Relaxed structures: P63/mmc ZrNi3(0001) on I4/mcm Hf2Ge(112)

2 cells of ZrNi3(0001) on 1 of Hf2Ge(112), with [11-20] along [11-1]; the film is strained by +2.3% and +1.8% in the plane and −1.7% along its normal. The learned potential PET-MAD placed the film on the substrate, for up to three pairs of terminations. DFT then relaxed up to 6 Å on each side of the interface, with the rest of the substrate held and the rest of the film rigid, and the same atoms of each slab alone.

The interface (12 Ge, 24 Hf, 36 Ni and 12 Zr atoms), relaxed in r2SCAN+rVV10:
84
Lattice="5.3415 0 0 0 9.2995 0 0 0 38.4" pbc="T T F"
Hf 3.029 6.974 6.913
Ge 1.741 0.001 7.243
Ge 1.739 4.645 7.249
Hf 4.384 0.745 7.483
Hf 4.385 3.894 7.484
Hf 0.289 6.976 8.226
Hf 1.881 2.324 8.786
Ge 0.514 0.02 9.697
Ge 0.513 4.629 9.697
Hf 3.159 5.528 9.684
Hf 3.16 8.42 9.682
Hf 4.403 2.325 10.331
Hf 0.593 6.976 11.304
Ge 4.529 0 11.969
Hf 1.858 0.882 11.969
Hf 1.858 3.767 11.969
Ge 4.529 4.65 11.969
Hf 3.114 6.975 12.679
Hf 4.65 2.325 13.548
Ge 3.235 0 14.258
Ge 3.235 4.65 14.258
Hf 0.564 5.532 14.258
Hf 0.564 8.417 14.258
Hf 1.834 2.326 14.941
Hf 3.35 6.972 15.865
Hf 4.625 0.856 16.521
Hf 4.613 3.791 16.523
Ge 1.945 9.296 16.542
Ge 1.947 4.649 16.563
Hf 0.535 6.973 17.252
Hf 2.06 2.308 18.122
Hf 3.294 8.489 18.839
Ge 0.578 4.743 18.941
Hf 3.289 5.436 18.915
Ge 0.58 9.195 18.977
Hf 4.702 2.314 19.149
Zr 0.506 6.977 20.826
Ni 1.87 0.054 21.026
Ni 4.481 0.054 21.1
Ni 1.787 4.599 21.059
Ni 4.57 4.58 21.11
Ni 3.179 7.092 21.063
Ni 0.486 2.408 21.325
Zr 3.056 2.358 21.403
Ni 0.502 5.439 23.135
Ni 1.882 7.795 23.1
Ni 4.465 7.782 23.115
Ni 3.171 0.534 23.198
Zr 3.172 5.477 23.205
Zr 0.498 0.789 23.296
Ni 1.692 3.283 23.288
Ni 4.63 3.259 23.27
Zr 3.176 2.346 25.311
Ni 0.506 2.497 25.322
Ni 4.615 4.642 25.299
Ni 1.747 4.651 25.31
Zr 0.506 7.005 25.293
Ni 3.175 7.136 25.265
Ni 1.948 9.254 25.298
Ni 4.403 9.253 25.298
Ni 3.179 0.678 27.388
Zr 0.508 0.816 27.402
Ni 1.733 3.204 27.388
Ni 4.624 3.205 27.388
Ni 0.508 5.328 27.388
Zr 3.178 5.466 27.402
Ni 1.953 7.854 27.388
Ni 4.404 7.854 27.388
Zr 3.18 2.359 29.468
Ni 0.508 2.48 29.489
Ni 1.746 4.629 29.491
Ni 4.611 4.629 29.491
Zr 0.509 7.009 29.468
Ni 3.179 7.129 29.489
Ni 1.941 9.279 29.491
Ni 4.417 9.278 29.491
Zr 0.51 0.817 31.505
Ni 3.179 0.798 31.521
Ni 1.831 3.147 31.519
Ni 4.526 3.144 31.519
Ni 0.508 5.448 31.521
Zr 3.181 5.467 31.505
Ni 1.855 7.794 31.519
Ni 4.502 7.796 31.519

The slab of I4/mcm Hf2Ge(112) alone (12 Ge and 24 Hf atoms), relaxed in r2SCAN+rVV10:
36
Lattice="5.3415 0 0 0 9.2995 0 0 0 25.6" pbc="T T F"
Hf 3.029 6.974 6.599
Ge 1.741 0.001 6.929
Ge 1.739 4.645 6.936
Hf 4.384 0.745 7.169
Hf 4.385 3.894 7.17
Hf 0.289 6.976 7.912
Hf 1.881 2.324 8.472
Ge 0.514 0.02 9.383
Ge 0.513 4.629 9.383
Hf 3.159 5.528 9.37
Hf 3.16 8.42 9.368
Hf 4.403 2.325 10.018
Hf 0.593 6.976 10.99
Ge 4.529 0 11.656
Hf 1.858 0.882 11.656
Hf 1.858 3.767 11.656
Ge 4.529 4.65 11.656
Hf 3.114 6.975 12.366
Hf 4.65 2.325 13.234
Ge 3.235 0 13.944
Ge 3.235 4.65 13.944
Hf 0.564 5.532 13.944
Hf 0.564 8.417 13.944
Hf 1.833 2.325 14.624
Hf 3.368 6.975 15.598
Ge 1.899 4.656 16.209
Ge 1.899 9.293 16.209
Hf 4.585 0.873 16.25
Hf 4.585 3.777 16.25
Hf 0.559 6.974 17.131
Hf 2.021 2.325 17.744
Hf 3.293 5.409 18.43
Hf 3.293 8.539 18.431
Ge 0.618 4.666 18.779
Ge 0.618 9.284 18.772
Hf 4.623 2.325 18.967

The strained slab of P63/mmc ZrNi3(0001) alone (36 Ni and 12 Zr atoms), relaxed in r2SCAN+rVV10:
48
Lattice="5.3415 0 0 0 9.2995 0 0 0 24" pbc="T T F"
Ni 1.841 0.036 6.837
Ni 4.563 0.037 6.837
Ni 0.531 2.326 6.835
Zr 3.202 2.345 6.831
Ni 1.893 4.686 6.837
Ni 4.512 4.686 6.836
Zr 0.531 6.995 6.831
Ni 3.202 6.976 6.835
Ni 1.772 3.185 8.85
Ni 4.632 3.185 8.85
Ni 1.961 7.835 8.85
Ni 4.443 7.835 8.85
Ni 3.202 0.688 8.853
Zr 0.531 0.808 8.889
Ni 0.531 5.337 8.853
Zr 3.202 5.458 8.889
Zr 3.202 2.346 10.938
Zr 0.531 6.996 10.938
Ni 0.531 2.481 10.961
Ni 1.761 4.611 10.96
Ni 4.642 4.611 10.96
Ni 3.202 7.13 10.961
Ni 1.972 9.261 10.96
Ni 4.432 9.261 10.96
Ni 3.203 0.667 13.037
Ni 1.756 3.193 13.038
Ni 4.647 3.194 13.037
Ni 0.532 5.317 13.037
Ni 1.976 7.843 13.037
Ni 4.427 7.843 13.038
Zr 0.531 0.805 13.052
Zr 3.202 5.455 13.052
Zr 3.203 2.348 15.117
Ni 0.532 2.469 15.138
Ni 1.77 4.618 15.141
Ni 4.635 4.618 15.141
Zr 0.533 6.998 15.117
Ni 3.202 7.119 15.138
Ni 1.964 9.268 15.141
Ni 4.441 9.268 15.141
Zr 0.533 0.806 17.155
Ni 3.202 0.787 17.17
Ni 1.854 3.136 17.169
Ni 4.55 3.133 17.169
Ni 0.531 5.437 17.17
Zr 3.204 5.456 17.155
Ni 1.879 7.783 17.169
Ni 4.525 7.786 17.169

The interface (12 Ge, 24 Hf, 36 Ni and 12 Zr atoms), relaxed in r2SCAN+rVV10:
84
Lattice="5.3415 0 0 0 9.2995 0 0 0 38.4" pbc="T T F"
Hf 1.75 2.329 6.6
Hf 3.15 6.972 7.476
Ge 1.734 4.705 7.764
Ge 1.735 9.243 7.756
Hf 4.386 0.867 8.048
Hf 4.386 3.781 8.043
Hf 0.353 6.977 8.806
Hf 1.9 2.326 9.502
Hf 3.148 5.529 10.243
Hf 3.15 8.419 10.24
Ge 0.494 0.019 10.28
Ge 0.493 4.631 10.277
Hf 4.401 2.326 10.982
Hf 0.594 6.975 11.884
Ge 4.529 0 12.554
Hf 1.858 0.882 12.554
Hf 1.858 3.767 12.554
Ge 4.529 4.65 12.554
Hf 3.114 6.975 13.264
Hf 4.65 2.325 14.132
Ge 3.222 4.653 14.844
Ge 3.224 0.005 14.866
Hf 0.552 5.531 14.871
Hf 0.555 8.426 14.863
Hf 1.805 2.328 15.587
Hf 3.339 6.98 16.438
Ge 1.935 0.014 17.142
Hf 4.61 3.758 17.084
Ge 1.936 4.651 17.138
Hf 4.605 0.877 17.157
Hf 0.531 6.993 17.839
Hf 1.904 2.329 18.698
Ge 0.558 4.62 19.422
Hf 3.322 5.41 19.424
Hf 3.308 8.415 19.372
Ge 0.538 0.104 19.621
Zr 3.682 2.146 21.227
Zr 0.758 6.813 21.268
Ni 0.927 2.072 21.382
Ni 2.011 4.277 21.355
Ni 4.792 4.434 21.517
Ni 3.397 6.918 21.506
Ni 2.124 9.19 21.485
Ni 4.674 9.05 21.592
Ni 3.418 0.517 23.518
Ni 2.056 2.942 23.456
Ni 4.895 2.954 23.469
Ni 0.778 5.139 23.471
Ni 2.162 7.64 23.504
Ni 4.675 7.599 23.533
Zr 0.753 0.615 23.646
Zr 3.41 5.225 23.555
Zr 3.44 2.149 25.616
Ni 0.771 2.3 25.607
Ni 1.996 4.405 25.593
Ni 4.874 4.411 25.592
Zr 0.762 6.783 25.618
Ni 3.427 6.906 25.607
Ni 2.21 9.047 25.62
Ni 4.647 9.041 25.619
Ni 3.435 0.462 27.699
Zr 0.763 0.6 27.713
Ni 1.988 2.988 27.699
Ni 4.879 2.988 27.699
Ni 0.764 5.111 27.699
Zr 3.434 5.249 27.713
Ni 2.208 7.638 27.699
Ni 4.659 7.638 27.699
Zr 3.436 2.143 29.779
Ni 0.764 2.263 29.8
Ni 2.002 4.412 29.802
Ni 4.867 4.412 29.802
Zr 0.765 6.793 29.779
Ni 3.435 6.913 29.8
Ni 2.196 9.062 29.802
Ni 4.673 9.062 29.802
Zr 0.765 0.601 31.816
Ni 3.434 0.582 31.832
Ni 2.086 2.93 31.83
Ni 4.782 2.928 31.83
Ni 0.763 5.231 31.832
Zr 3.436 5.251 31.816
Ni 2.111 7.577 31.83
Ni 4.757 7.58 31.83

The slab of I4/mcm Hf2Ge(112) alone (12 Ge and 24 Hf atoms), relaxed in r2SCAN+rVV10:
36
Lattice="5.3415 0 0 0 9.2995 0 0 0 25.92" pbc="T T F"
Hf 1.75 2.329 6.517
Hf 3.15 6.972 7.392
Ge 1.734 4.705 7.68
Ge 1.735 9.243 7.672
Hf 4.386 0.867 7.964
Hf 4.386 3.781 7.96
Hf 0.353 6.977 8.722
Hf 1.9 2.326 9.418
Ge 0.494 0.019 10.196
Ge 0.493 4.631 10.194
Hf 3.148 5.529 10.159
Hf 3.15 8.419 10.157
Hf 4.401 2.326 10.898
Hf 0.594 6.975 11.8
Ge 4.529 0 12.47
Hf 1.858 0.882 12.47
Hf 1.858 3.767 12.47
Ge 4.529 4.65 12.47
Hf 3.114 6.975 13.18
Hf 4.65 2.325 14.049
Ge 3.237 4.655 14.764
Hf 0.572 5.532 14.768
Hf 0.572 8.417 14.768
Ge 3.236 9.294 14.764
Hf 1.814 2.325 15.514
Hf 3.35 6.975 16.397
Hf 4.598 0.873 17.049
Hf 4.598 3.777 17.049
Ge 1.9 4.658 17.074
Ge 1.899 9.292 17.073
Hf 0.556 6.975 17.869
Hf 2.086 2.325 18.579
Hf 3.384 5.486 19.218
Hf 3.383 8.463 19.218
Ge 0.726 0.034 19.433
Ge 0.727 4.617 19.433

The interface (12 Ge, 24 Hf, 36 Ni and 12 Zr atoms), relaxed in r2SCAN+rVV10:
84
Lattice="5.3415 0 0 0 9.2995 0 0 0 38.4" pbc="T T F"
Ge 1.683 4.661 6.914
Ge 1.678 9.289 6.908
Hf 4.333 0.827 7.106
Hf 4.338 3.811 7.11
Hf 0.459 6.978 7.749
Hf 1.876 2.325 8.417
Ge 0.504 0.018 9.259
Ge 0.504 4.631 9.258
Hf 3.154 5.522 9.284
Hf 3.156 8.423 9.279
Hf 4.398 2.326 9.939
Hf 0.606 6.976 10.829
Ge 4.523 0.005 11.557
Hf 1.847 0.883 11.57
Hf 1.85 3.762 11.565
Ge 4.525 4.645 11.559
Hf 3.114 6.975 12.259
Hf 4.65 2.325 13.128
Ge 3.235 0 13.838
Ge 3.235 4.65 13.838
Hf 0.564 5.532 13.838
Hf 0.564 8.417 13.838
Hf 1.829 2.326 14.511
Hf 3.383 6.97 15.425
Hf 4.629 0.876 16.104
Ge 1.947 4.68 16.136
Ge 1.941 9.269 16.118
Hf 4.607 3.787 16.156
Hf 0.55 6.947 16.92
Hf 1.961 2.336 17.57
Hf 3.306 8.427 18.413
Hf 3.295 5.478 18.527
Ge 0.596 0.003 18.599
Ge 0.614 4.551 18.739
Hf 4.487 2.273 18.85
Ni 2.394 1.121 19.777
Hf 0.698 6.963 20
Ni 4.547 0.248 20.804
Ni 2.209 4.797 21.011
Ni 4.709 4.773 20.977
Zr 0.876 2.555 21.224
Ni 3.521 2.664 21.204
Zr 3.378 7.153 21.318
Ni 1.478 8.967 21.275
Zr 3.408 0.948 23.132
Ni 4.961 8.058 23.105
Ni 0.741 0.898 23.25
Ni 2.212 3.346 23.232
Ni 4.72 3.343 23.219
Ni 3.475 5.415 23.176
Zr 0.792 5.625 23.157
Ni 2.023 7.979 23.328
Ni 2.026 0.136 25.305
Ni 4.869 0.128 25.277
Zr 0.792 2.513 25.345
Ni 3.463 2.616 25.285
Ni 2.225 4.786 25.282
Ni 4.708 4.776 25.281
Zr 3.489 7.147 25.316
Ni 0.786 7.277 25.296
Ni 0.796 0.827 27.386
Zr 3.466 0.966 27.4
Ni 2.241 3.354 27.386
Ni 4.691 3.354 27.386
Ni 3.467 5.477 27.386
Zr 0.795 5.615 27.4
Ni 2.021 8.003 27.386
Ni 4.911 8.004 27.386
Ni 2.034 0.128 29.489
Ni 4.899 0.129 29.489
Zr 0.797 2.509 29.466
Ni 3.467 2.629 29.487
Ni 2.228 4.778 29.489
Ni 4.705 4.778 29.489
Zr 3.468 7.158 29.466
Ni 0.796 7.279 29.487
Ni 0.796 0.947 31.519
Zr 3.468 0.967 31.503
Ni 2.143 3.293 31.517
Ni 4.789 3.296 31.517
Zr 0.798 5.617 31.503
Ni 3.466 5.597 31.519
Ni 2.119 7.946 31.517
Ni 4.814 7.943 31.517

The slab of I4/mcm Hf2Ge(112) alone (12 Ge and 24 Hf atoms), relaxed in r2SCAN+rVV10:
36
Lattice="5.3415 0 0 0 9.2995 0 0 0 25.92" pbc="T T F"
Ge 1.683 4.661 6.525
Ge 1.678 9.289 6.519
Hf 4.333 0.827 6.718
Hf 4.338 3.811 6.721
Hf 0.459 6.978 7.361
Hf 1.876 2.325 8.028
Ge 0.504 0.018 8.87
Ge 0.504 4.631 8.869
Hf 3.154 5.522 8.895
Hf 3.156 8.423 8.89
Hf 4.398 2.326 9.55
Hf 0.606 6.976 10.44
Ge 4.523 0.005 11.169
Hf 1.847 0.883 11.181
Hf 1.85 3.762 11.176
Ge 4.525 4.645 11.17
Hf 3.114 6.975 11.87
Hf 4.65 2.325 12.739
Ge 3.235 0 13.449
Ge 3.235 4.65 13.449
Hf 0.564 5.532 13.449
Hf 0.564 8.417 13.449
Hf 1.833 2.325 14.143
Hf 3.356 6.974 15.032
Ge 1.913 4.672 15.737
Ge 1.913 9.277 15.737
Hf 4.599 0.872 15.797
Hf 4.599 3.777 15.797
Hf 0.502 6.974 16.525
Hf 1.976 2.325 17.207
Hf 3.305 5.533 17.975
Hf 3.305 8.416 17.975
Ge 0.599 0.066 18.331
Ge 0.599 4.583 18.33
Hf 4.529 2.325 18.518
Hf 0.734 6.974 19.428
